Relaxed crystal structures

MnNbCl6 (P-31c), relaxed in r2SCAN+U:
{"group": "P-31c", "cell": {"a": 6.45, "c": 12.012}, "sites": [["Mn", "2a", 0, 0, 0.25], ["Nb", "2c", "1/3", "2/3", 0.25], ["Cl", "12i", 0.0394, 0.3462, 0.1335]]}

MnNbCl6 (R-3), relaxed in r2SCAN+U:
{"group": "R-3", "cell": {"a": 6.22, "c": 17.06}, "sites": [["Mn", "3a", 0, 0, 0], ["Nb", "3b", 0, 0, 0.5], ["Cl", "18f", 0.3278, 0.3454, 0.0847]]}
